Relaxed point defects in YHf3N4 (P63/mmc)

Each is one defect in a periodic cell, named by the atoms that it adds and removes. Nearby atoms may have rearranged, and its site needn't be the most stable one. Unless it was free, the lattice is the bulk crystal's, which may come from another functional.

One interstitial Be atom (BeHf42N56Y14), relaxed in r2SCAN with the lattice free:
113
Lattice="6.5228 5.6248 -0.0058 1.6302 -8.4367 0.01 -0.0025 0.0249 -21.609" pbc="T T T"
Hf 4.892 -2.77 -21.602
N 1.627 -6.519 -20.31
N 3.26 -3.707 -20.312
N 6.52 -3.708 -20.312
N 1.63 -0.899 -20.315
N 4.889 -0.896 -20.314
N 3.26 1.918 -20.318
N 6.522 1.917 -20.317
Hf 1.629 -4.643 -18.982
Hf 4.886 -4.642 -18.984
Hf 3.257 -1.83 -18.985
Hf 6.522 -1.831 -18.982
Hf 1.628 0.981 -18.993
Hf 4.889 0.983 -18.993
Hf 6.52 3.796 -18.996
N 1.628 -8.39 -17.802
N 3.259 -5.578 -17.805
N 1.628 -2.767 -17.811
N 4.89 -2.767 -17.81
N 3.261 0.048 -17.814
N 6.519 0.049 -17.811
N 4.89 2.857 -17.814
Y 1.629 -6.515 -16.233
Y 3.259 -3.705 -16.239
Y 6.52 -3.706 -16.237
Y 1.627 -0.889 -16.244
Y 4.892 -0.89 -16.246
Y 3.256 1.921 -16.241
Y 6.522 1.921 -16.243
N 1.628 -8.392 -14.675
N 3.246 -5.572 -14.661
N 1.632 -2.772 -14.673
N 4.89 -2.773 -14.667
N 3.261 0.048 -14.687
N 6.529 0.056 -14.662
N 4.886 2.856 -14.681
Hf 4.89 -4.66 -13.488
Hf 3.259 -1.83 -13.508
Hf 6.519 -1.818 -13.509
Hf 1.627 0.98 -13.465
Hf 4.884 0.988 -13.512
Hf 6.519 3.79 -13.497
Hf 1.632 -4.633 -13.445
N 1.631 -0.917 -12.367
N 1.589 -6.501 -12.177
N 3.288 1.931 -12.192
N 3.233 -3.656 -12.125
N 6.492 -3.713 -12.144
N 4.933 -0.889 -12.147
N 6.546 1.942 -12.105
Hf 8.053 -2.727 -10.885
Hf 3.354 0.065 -10.893
Hf 3.242 -5.544 -10.818
Hf 4.884 -2.809 -10.819
Hf 6.56 0.059 -10.807
Hf 4.861 2.812 -10.825
Hf 1.622 -2.549 -10.729
N 1.623 -0.572 -9.992
N 1.613 -4.585 -9.517
N 4.907 -4.643 -9.502
N 6.485 -1.85 -9.515
Be 1.63 0.917 -9.524
N 4.93 0.953 -9.508
N 3.473 -2.002 -9.435
N 6.295 3.618 -9.449
Hf 4.9 -0.945 -8.156
Hf 1.61 -6.524 -8.102
Hf 3.26 -3.768 -8.137
Hf 6.525 -3.751 -8.147
Hf 3.281 1.913 -8.131
Hf 6.514 1.871 -8.145
Hf 1.64 -0.941 -7.992
N 3.265 -5.591 -6.907
N 1.632 -2.828 -6.918
N 4.897 -2.807 -6.943
N 8.118 -2.823 -6.907
N 3.301 -0.015 -6.908
N 6.49 0.017 -6.929
N 4.916 2.832 -6.926
Y 1.632 -4.686 -5.362
Y 4.891 -4.676 -5.366
Y 6.525 -1.866 -5.374
Y 1.631 0.958 -5.377
Y 4.884 0.951 -5.376
Y 6.52 3.754 -5.353
Y 3.275 -1.873 -5.349
N 3.263 -5.616 -3.787
N 1.632 -2.807 -3.792
N 4.897 -2.803 -3.793
N 8.151 -2.802 -3.787
N 3.266 0.007 -3.79
N 6.522 0.007 -3.8
N 4.892 2.823 -3.801
Hf 1.632 -6.551 -2.606
Hf 3.262 -3.738 -2.614
Hf 6.521 -3.738 -2.607
Hf 1.631 -0.928 -2.618
Hf 4.896 -0.924 -2.612
Hf 3.265 1.886 -2.618
Hf 6.524 1.886 -2.615
N 1.634 -4.676 -1.286
N 4.892 -4.672 -1.283
N 3.261 -1.863 -1.286
N 6.526 -1.862 -1.286
N 1.629 0.948 -1.297
N 4.891 0.95 -1.29
N 6.524 3.762 -1.291
Hf 1.633 -8.424 0.008
Hf 3.265 -5.612 0.004
Hf 1.633 -2.803 0.003
Hf 3.26 0.016 -0.002
Hf 6.521 0.016 0
Hf 4.893 2.826 -0.003
